Relaxed crystal structures

CaTi4O8 (P-1), relaxed in r2SCAN+U+rVV10:
{"group": "P-1", "cell": {"a": 5.984, "b": 6.006, "c": 6.22, "alpha": 61.39, "beta": 77.93, "gamma": 60.54}, "sites": [["Ca", "1a", 0, 0, 0], ["Ti", "2i", 0.0103, 0.7133, 0.565], ["Ti", "2i", 0.4984, 0.2477, 0.5058], ["O", "2i", 0.1551, 0.3135, 0.696], ["O", "2i", 0.1573, 0.8395, 0.6927], ["O", "2i", 0.3032, 0.6906, 0.3311], ["O", "2i", 0.3202, 0.1946, 0.3114]]}

TiWO5 (P4/n), relaxed in r2SCAN+U+rVV10:
{"group": "P4/n", "origin": 2, "cell": {"a": 6.746, "c": 3.976}, "sites": [["Ti", "2c", 0.25, 0.25, 0.1755], ["W", "2b", 0.25, 0.75, 0.5], ["O", "2c", 0.25, 0.25, 0.751], ["O", "8g", 0.3019, 0.5388, 0.2487]]}

Tl2La2Ti3O10 (I4/mmm), relaxed in r2SCAN+U+rVV10:
{"group": "I4/mmm", "cell": {"a": 3.86, "c": 31.104}, "sites": [["Tl", "4e", 0, 0, 0.2903], ["La", "4e", 0, 0, 0.4314], ["Ti", "2a", 0, 0, 0], ["Ti", "4e", 0, 0, 0.1344], ["O", "4c", 0, 0.5, 0], ["O", "4e", 0, 0, 0.0617], ["O", "8g", 0, 0.5, 0.1214], ["O", "4e", 0, 0, 0.191]]}

Rb2La2Ti3O10 (I4/mmm), relaxed in r2SCAN+U+rVV10:
{"group": "I4/mmm", "cell": {"a": 3.898, "c": 30.251}, "sites": [["Rb", "4e", 0, 0, 0.2919], ["La", "4e", 0, 0, 0.4301], ["Ti", "2a", 0, 0, 0], ["Ti", "4e", 0, 0, 0.1367], ["O", "4c", 0, 0.5, 0], ["O", "4e", 0, 0, 0.063], ["O", "8g", 0, 0.5, 0.1239], ["O", "4e", 0, 0, 0.1944]]}

K2La2Ti3O10 (I4/mmm), relaxed in r2SCAN+U+rVV10:
{"group": "I4/mmm", "cell": {"a": 3.875, "c": 29.556}, "sites": [["K", "4e", 0, 0, 0.2918], ["La", "4e", 0, 0, 0.4281], ["Ti", "2a", 0, 0, 0], ["Ti", "4e", 0, 0, 0.1412], ["O", "4c", 0, 0.5, 0], ["O", "4e", 0, 0, 0.0648], ["O", "8g", 0, 0.5, 0.1277], ["O", "4e", 0, 0, 0.2002]]}

Cs2La2Ti3O10 (I4/mmm), relaxed in r2SCAN+U+rVV10:
{"group": "I4/mmm", "cell": {"a": 3.915, "c": 31.767}, "sites": [["Cs", "4e", 0, 0, 0.2934], ["La", "4e", 0, 0, 0.4336], ["Ti", "2a", 0, 0, 0], ["Ti", "4e", 0, 0, 0.1292], ["O", "4c", 0, 0.5, 0], ["O", "4e", 0, 0, 0.0599], ["O", "8g", 0, 0.5, 0.1174], ["O", "4e", 0, 0, 0.1842]]}

Cs2La2Ti3O10 (C2/c), relaxed in r2SCAN+U+rVV10:
{"group": "C2/c", "cell": {"a": 31.99, "b": 5.526, "c": 5.513, "beta": 90.12}, "sites": [["Cs", "8f", 0.5434, 0.2588, 0.0006], ["La", "8f", 0.6832, 0.2557, 0.0057], ["Ti", "4c", 0.25, 0.25, 0], ["Ti", "8f", 0.3796, 0.2495, -0.0029], ["O", "8f", 0.3091, 0.2846, 0.0035], ["O", "8f", 0.434, 0.2339, -0.0008], ["O", "8f", 0.2457, 0.4479, 0.3023], ["O", "8f", 0.3706, 0.4936, 0.7415], ["O", "8f", 0.3649, 0.0037, 0.2513]]}

Cs2La2Ti3O10 (I4/mmm), relaxed in r2SCAN+U:
{"group": "I4/mmm", "cell": {"a": 3.923, "c": 32.327}, "sites": [["Cs", "4e", 0, 0, 0.2954], ["La", "4e", 0, 0, 0.4344], ["Ti", "2a", 0, 0, 0], ["Ti", "4e", 0, 0, 0.1274], ["O", "4c", 0, 0.5, 0], ["O", "4e", 0, 0, 0.059], ["O", "8g", 0, 0.5, 0.1157], ["O", "4e", 0, 0, 0.1815]]}

Cs2Y2Ti3O10 (C2/c), relaxed in r2SCAN+U+rVV10:
{"group": "C2/c", "cell": {"a": 32.445, "b": 5.366, "c": 5.457, "beta": 90.66}, "sites": [["Cs", "8f", 0.5446, 0.2683, 0.003], ["Y", "8f", 0.6854, 0.2375, 0.0494], ["Ti", "4c", 0.25, 0.25, 0], ["Ti", "8f", 0.3759, 0.2566, -0.0023], ["O", "8f", 0.3058, 0.353, 0.036], ["O", "8f", 0.4292, 0.2134, -0.0044], ["O", "8f", 0.2353, 0.4536, 0.294], ["O", "8f", 0.3726, 0.5514, 0.8062], ["O", "8f", 0.3558, -0.0343, 0.2238]]}

Cs2Sc2Ti3O10 (C2/c), relaxed in r2SCAN+U+rVV10:
{"group": "C2/c", "cell": {"a": 33.037, "b": 5.161, "c": 5.336, "beta": 90.83}, "sites": [["Cs", "8f", 0.5462, 0.267, 0.0046], ["Sc", "8f", 0.6869, 0.2289, 0.0607], ["Ti", "4c", 0.25, 0.25, 0], ["Ti", "8f", 0.3712, 0.2604, 0.0059], ["O", "8f", 0.3031, 0.3897, 0.064], ["O", "8f", 0.4236, 0.2138, -0.0059], ["O", "8f", 0.2312, 0.4472, 0.2984], ["O", "8f", 0.3694, 0.5825, 0.8415], ["O", "8f", 0.3494, -0.0488, 0.2205]]}

Cs2Lu2Ti3O10 (C2/c), relaxed in r2SCAN+U+rVV10:
{"group": "C2/c", "cell": {"a": 32.704, "b": 5.29, "c": 5.428, "beta": 90.76}, "sites": [["Cs", "8f", 0.5451, 0.2678, 0.0038], ["Lu", "8f", 0.6861, 0.2314, 0.0564], ["Ti", "4c", 0.25, 0.25, 0], ["Ti", "8f", 0.3745, 0.2591, 0], ["O", "8f", 0.3046, 0.3685, 0.0462], ["O", "8f", 0.4273, 0.2138, -0.0052], ["O", "8f", 0.2333, 0.4522, 0.294], ["O", "8f", 0.3718, 0.5651, 0.8213], ["O", "8f", 0.3536, -0.0419, 0.2217]]}

Cs2Y2Ti3O10 (P-1), relaxed in r2SCAN+U+rVV10:
{"group": "P-1", "cell": {"a": 7.628, "b": 7.653, "c": 16.442, "alpha": 96.68, "beta": 95.48, "gamma": 90.01}, "sites": [["Cs", "2i", 0.3593, 0.3479, 0.3994], ["Cs", "2i", 0.8328, 0.3569, 0.4205], ["Cs", "2i", 0.3414, 0.8517, 0.3999], ["Cs", "2i", 0.8692, 0.8524, 0.4186], ["Y", "2i", 0.2581, 0.2785, 0.1139], ["Y", "2i", 0.7445, 0.2811, 0.1241], ["Y", "2i", 0.3004, 0.786, 0.1427], ["Y", "2i", 0.8225, 0.7838, 0.1359], ["Ti", "1a", 0, 0, 0], ["Ti", "1d", 0.5, 0, 0], ["Ti", "1c", 0, 0.5, 0], ["Ti", "1e", 0.5, 0.5, 0], ["Ti", "2i", 0.064, 0.0681, 0.2511], ["Ti", "2i", 0.57, 0.0628, 0.2506], ["Ti", "2i", 0.0646, 0.5573, 0.251], ["Ti", "2i", 0.5694, 0.5622, 0.2506], ["O", "2i", 0.2451, 0.0576, -0.0222], ["O", "2i", 0.2451, 0.4313, -0.0221], ["O", "2i", -0.0269, 0.2592, 0.0368], ["O", "2i", 0.5768, 0.2458, -0.0168], ["O", "2i", 0.0813, -0.0257, 0.1105], ["O", "2i", 0.4877, 0.0842, 0.1123], ["O", "2i", 0.0809, 0.5812, 0.1105], ["O", "2i", 0.4883, 0.4716, 0.1123], ["O", "2i", 0.3158, 0.0321, 0.2429], ["O", "2i", 0.8085, 0.0671, 0.207], ["O", "2i", 0.3156, 0.589, 0.2422], ["O", "2i", 0.8086, 0.5363, 0.2074], ["O", "2i", 0.0794, 0.3034, 0.2137], ["O", "2i", 0.5654, 0.3112, 0.2454], ["O", "2i", 0.0363, 0.8108, 0.2433], ["O", "2i", 0.5798, 0.8019, 0.2079], ["O", "2i", 0.0683, 0.1155, 0.3575], ["O", "2i", 0.6124, 0.0648, 0.357], ["O", "2i", 0.0709, 0.563, 0.3576], ["O", "2i", 0.6096, 0.6134, 0.3571]]}

Cs2Y2Ti3O10 (P21/c), relaxed in r2SCAN+U+rVV10:
{"group": "P2_1/c", "cell": {"a": 16.42, "b": 5.368, "c": 5.457, "beta": 100.2}, "sites": [["Cs", "4e", 0.4119, 0.477, 0.203], ["Y", "4e", 0.1296, 0.512, 0.0154], ["Ti", "2a", 0, 0, 0], ["Ti", "4e", 0.2528, 0.0057, 0.1239], ["O", "4e", 0.112, 0.1028, 0.0918], ["O", "4e", 0.3595, -0.0396, 0.1752], ["O", "4e", -0.0293, 0.2032, 0.2798], ["O", "4e", 0.2463, 0.3005, 0.9283], ["O", "4e", 0.2121, -0.2839, 0.3296]]}
